Relaxed surfaces of PtCdAu5 (Cm)

Miller indices refer to the conventional cell with roughly a = 9.2 Å, b = 4.1 Å, c = 6.5 Å, beta = 98.1°. A slab's termination, or an adsorbate's site, needn't be the most stable one. Unless it was free, the lattice is the bulk crystal's, which may come from another functional.

A (112) slab (15 Au, 3 Cd and 3 Pt atoms), relaxed in RPBE with the first 7 atoms held:
21
Lattice="5.0862 0 0 -2.5975 10.4817 0 0 0 19.2602" pbc="T T F"
Cd 4.305 1.506 9.642
Pt 1.749 2.978 9.607
Au -0.8 4.504 9.643
Au 1.764 5.956 9.608
Au -0.825 7.473 9.605
Au 1.734 8.976 9.63
Au 1.763 0.023 9.655
Cd 0.926 4.538 7.082
Au -1.638 8.933 7.133
Au 3.511 0.002 7.16
Au 0.942 1.466 7.201
Au 3.468 3.013 7.211
Au 0.923 7.492 7.17
Pt 3.484 5.987 7.337
Pt 0.003 0 11.916
Au 2.562 4.482 12.033
Au 2.57 1.511 12.113
Au 0.047 2.942 12.056
Au 0.027 5.995 12.057
Au 2.58 7.498 12.095
Cd 0.005 9.051 12.238

A (112) slab with H added as an adsorbate (15 Au, 3 Cd, 1 H and 3 Pt atoms), relaxed in RPBE with the first 14 atoms held:
22
Lattice="5.0862 0 0 2.4887 10.4817 0 0 0 19.2602" pbc="T T F"
Cd 5.091 9.051 5.772
Au 2.57 1.511 5.897
Au 2.58 7.498 5.915
Au 5.133 2.942 5.954
Au 2.562 4.482 5.977
Au 5.113 5.995 5.954
Pt 0.003 0 6.094
Au 1.763 0.023 8.355
Cd 4.305 1.506 8.368
Pt 1.749 2.978 8.403
Au 4.286 4.504 8.367
Au 1.764 5.956 8.402
Au 4.262 7.473 8.405
Au 6.82 8.976 8.38
Au 0.941 1.482 10.819
Au 3.469 3.011 10.79
Pt 3.495 5.975 10.767
Au 6.018 7.529 10.81
Au 3.51 0.035 10.854
Cd 6.023 4.554 10.912
Au 3.45 8.974 10.868
H 3.544 5.965 12.334

A (112) slab with H added as an adsorbate (15 Au, 3 Cd, 1 H and 3 Pt atoms), relaxed in RPBE with the first 14 atoms held:
22
Lattice="5.0862 0 0 2.4887 10.4817 0 0 0 19.2602" pbc="T T F"
Cd 6.013 4.538 5.832
Au 3.511 0.002 5.91
Au 6.009 7.492 5.92
Au 3.448 8.933 5.883
Au 0.942 1.466 5.951
Au 3.468 3.013 5.961
Pt 3.484 5.987 6.087
Au 1.763 0.023 8.405
Cd 4.305 1.506 8.392
Pt 1.749 2.978 8.357
Au 4.286 4.504 8.393
Au 1.764 5.956 8.358
Au 4.262 7.473 8.355
Au 6.82 8.976 8.38
Au 2.597 1.534 10.839
Au 5.168 2.95 10.777
Au 2.602 4.487 10.788
Au 5.152 5.988 10.808
Pt 2.529 10.423 10.754
Au 2.619 7.448 10.856
Cd 5.117 9.031 10.981
H 5.029 0.168 12.307
